Relaxed surfaces of GeAs (C2/c)

Miller indices refer to the conventional cell with roughly a = 20.5 Å, b = 8.6 Å, c = 14.3 Å, beta = 93.0°. A slab's termination, or an adsorbate's site, needn't be the most stable one. Unless it was free, the lattice is the bulk crystal's, which may come from another functional.

A (001) slab (24 As and 24 Ge atoms), relaxed in r2SCAN:
48
Lattice="8.6327 0 0 -4.3163 10.29 0 0 0 24.8177" pbc="T T F"
As 2.082 1.143 6.982
As 3.523 4.572 6.971
As 0.78 7.833 7.046
As 4.953 8.013 6.956
As 6.53 0.977 7.064
As -0.659 4.395 7.061
Ge 1.495 3.42 7.678
Ge 2.932 6.852 7.665
Ge -4.267 10.284 7.675
Ge 6.836 2.873 8.618
Ge -0.353 6.306 8.599
Ge 1.078 9.731 8.608
Ge 3.236 0.555 9.144
Ge 4.675 3.98 9.134
Ge -2.516 7.417 9.107
Ge 1.392 3.438 10.093
Ge 2.825 6.866 10.08
Ge 4.255 10.288 10.092
As 3.547 2.455 10.701
As 4.988 5.893 10.667
As -2.22 9.301 10.686
As -0.639 2.282 10.785
As 0.789 5.718 10.772
As 2.219 9.136 10.778
As 6.535 0.916 14.039
As 5.105 4.333 14.046
As 3.677 7.769 14.033
As 2.096 0.75 14.132
As -0.77 7.596 14.116
As 0.671 4.159 14.15
Ge 7.141 3.185 14.737
Ge 5.709 6.613 14.724
Ge 4.255 10.053 14.726
Ge 1.8 2.634 15.71
Ge 0.358 6.072 15.684
Ge -1.08 9.496 15.674
Ge 5.394 0.32 16.21
Ge 3.963 3.745 16.218
Ge 2.52 7.178 16.199
Ge 5.811 6.631 17.139
Ge 4.365 10.057 17.142
Ge 7.248 3.199 17.153
As 5.096 2.218 17.772
As -0.794 5.48 17.847
As 3.658 5.656 17.757
As -2.234 8.908 17.836
As 2.214 9.074 17.754
As 0.637 2.038 17.862
